Relaxed structures: Fm-3m SrF2(111) on F-43m InP(111)B

4 cells of SrF2(111) on 4 of InP(111)B, with [01-1] along [10-1]; the film is strained by +1.9% and +1.9% in the plane and −1.6% along its normal. The learned potential PET-MAD placed the film on the substrate, for up to three pairs of terminations. DFT then relaxed up to 6 Å on each side of the interface, with the rest of the substrate held and the rest of the film rigid, and the same atoms of each slab alone.

The interface (48 F, 28 In, 28 P and 24 Sr atoms), relaxed in r2SCAN+rVV10:
128
Lattice="8.3241 0 0 -4.162 7.2089 0 0 0 57.6" pbc="T T F"
P -2.079 6.01 6.983
In -2.077 3.839 8.551
In -3.952 7.098 8.557
In -0.203 7.091 8.558
P 6.247 1.202 9.14
In 2.088 3.614 9.442
P 2.087 1.191 9.732
P -0.014 4.817 9.731
P 4.189 4.822 9.732
In 6.242 1.203 11.921
In 2.081 1.203 12.257
In 0.002 4.806 12.257
In 4.161 4.806 12.258
P 0 2.403 13.017
P 4.162 2.403 13.017
P -2.081 6.007 13.017
P 2.081 6.007 13.017
In 0 2.403 15.566
In 4.162 2.403 15.566
In -2.081 6.007 15.566
In 2.081 6.007 15.566
P 0 0 16.415
P 4.162 0 16.415
P -2.081 3.604 16.415
P 2.081 3.604 16.415
In 0 0 18.964
In 4.162 0 18.964
In -2.081 3.604 18.964
In 2.081 3.604 18.964
P 2.081 1.202 19.814
P 6.243 1.202 19.814
P 0 4.806 19.814
P 4.162 4.806 19.814
In 2.081 1.202 22.362
In 6.243 1.202 22.362
In 0 4.806 22.362
In 4.162 4.806 22.362
P 0 2.403 23.212
P 4.162 2.403 23.212
P -2.081 6.007 23.212
P 2.081 6.007 23.212
In -0.017 2.397 25.762
In 4.147 2.408 25.786
In -2.099 6.014 25.763
In 2.074 6.019 25.762
P 8.313 0.002 26.544
P 2.031 3.629 26.641
P -2.062 3.626 26.651
P -0.012 7.176 26.651
In 8.306 0.002 29.08
In 4.14 0.454 29.183
In 2.443 3.388 29.168
In 5.832 3.385 29.18
P 1.969 1.164 30.165
P 6.315 1.153 30.165
P 4.133 4.91 30.166
F -2.066 3.632 32.61
F 1.993 3.633 32.609
F -0.036 7.143 32.603
F 4.128 7.204 32.676
Sr 2.04 1.196 33.425
Sr 6.211 1.195 33.426
Sr 4.125 4.807 33.426
Sr -0.037 4.802 33.481
F -0.037 2.399 34.246
F 4.125 2.398 34.204
F -2.117 6.005 34.247
F 2.044 6.005 34.247
F 2.049 1.2 35.894
F 6.201 1.2 35.893
F -0.037 4.802 35.913
F 4.125 4.796 35.893
Sr -0.038 2.395 36.705
Sr 4.125 2.399 36.695
Sr -2.122 6.005 36.705
Sr 2.047 6.005 36.705
F 2.043 3.6 37.493
F 6.205 3.6 37.493
F -0.037 7.205 37.493
F 4.125 7.205 37.493
F -0.038 2.399 39.175
F 4.124 2.399 39.175
F -2.119 6.003 39.175
F 2.043 6.003 39.175
Sr 2.043 3.6 39.973
Sr 6.205 3.6 39.973
Sr -0.038 7.205 39.973
Sr 4.124 7.205 39.973
F 2.043 1.197 40.772
F 6.205 1.197 40.772
F -0.038 4.802 40.772
F 4.125 4.802 40.772
F 2.043 3.6 42.454
F 6.205 3.6 42.454
F -0.038 7.205 42.454
F 4.124 7.205 42.454
Sr 2.043 1.197 43.252
Sr 6.205 1.197 43.252
Sr -0.038 4.802 43.252
Sr 4.124 4.802 43.252
F -0.037 2.399 44.051
F 4.125 2.399 44.051
F -2.119 6.003 44.051
F 2.043 6.003 44.051
F 2.043 1.197 45.733
F 6.205 1.197 45.733
F -0.038 4.802 45.733
F 4.124 4.802 45.733
Sr -0.04 2.395 46.534
Sr 4.122 2.395 46.534
Sr -2.121 5.999 46.534
Sr 2.041 5.999 46.534
F 2.042 3.602 47.339
F 6.204 3.602 47.339
F -0.038 7.206 47.339
F 4.123 7.206 47.339
F -0.036 2.401 48.993
F 4.126 2.401 48.993
F -2.117 6.005 48.993
F 2.045 6.005 48.993
Sr 2.045 3.599 49.794
Sr 6.207 3.599 49.794
Sr -0.036 7.204 49.794
Sr 4.126 7.204 49.794
F 2.043 1.201 50.565
F 6.205 1.201 50.565
F -0.038 4.805 50.565
F 4.124 4.805 50.565

The strained slab of Fm-3m SrF2(111) alone (48 F and 24 Sr atoms), relaxed in r2SCAN+rVV10:
72
Lattice="8.3241 0 0 -4.162 7.2089 0 0 0 32" pbc="T T F"
F 2.039 3.599 7.045
F 6.201 3.599 7.045
F -0.042 7.204 7.045
F 4.12 7.204 7.045
Sr 2.037 1.194 7.816
Sr 6.199 1.194 7.816
Sr -0.045 4.799 7.816
Sr 4.118 4.799 7.816
F -0.043 2.395 8.62
F 4.119 2.395 8.62
F -2.124 5.999 8.62
F 2.038 5.999 8.62
F 2.038 1.196 10.271
F 6.2 1.196 10.271
F -0.043 4.801 10.271
F 4.119 4.801 10.271
Sr -0.045 2.396 11.081
Sr 4.117 2.396 11.081
Sr -2.126 6.001 11.081
Sr 2.036 6.001 11.081
F 2.037 3.597 11.883
F 6.199 3.597 11.883
F -0.044 7.202 11.883
F 4.118 7.202 11.883
F -0.045 2.396 13.564
F 4.118 2.396 13.564
F -2.126 6 13.564
F 2.037 6 13.564
Sr 2.037 3.597 14.363
Sr 6.199 3.597 14.363
Sr -0.044 7.202 14.363
Sr 4.118 7.202 14.363
F 2.037 1.194 15.161
F 6.199 1.194 15.161
F -0.044 4.799 15.161
F 4.118 4.799 15.161
F 2.037 3.597 16.843
F 6.199 3.597 16.843
F -0.044 7.202 16.843
F 4.118 7.202 16.843
Sr 2.037 1.194 17.641
Sr 6.199 1.194 17.641
Sr -0.045 4.799 17.641
Sr 4.118 4.799 17.641
F -0.044 2.396 18.44
F 4.118 2.396 18.44
F -2.125 6 18.44
F 2.037 6 18.44
F 2.037 1.194 20.122
F 6.199 1.194 20.122
F -0.044 4.798 20.122
F 4.118 4.798 20.122
Sr -0.047 2.392 20.923
Sr 4.115 2.392 20.923
Sr -2.128 5.996 20.923
Sr 2.034 5.996 20.923
F 2.036 3.599 21.729
F 6.198 3.599 21.729
F -0.045 7.203 21.729
F 4.117 7.203 21.729
F -0.043 2.397 23.382
F 4.119 2.397 23.382
F -2.124 6.002 23.382
F 2.038 6.002 23.382
Sr 2.038 3.596 24.184
Sr 6.2 3.596 24.184
Sr -0.043 7.2 24.184
Sr 4.119 7.2 24.184
F 2.036 1.198 24.954
F 6.198 1.198 24.954
F -0.045 4.802 24.954
F 4.117 4.802 24.954
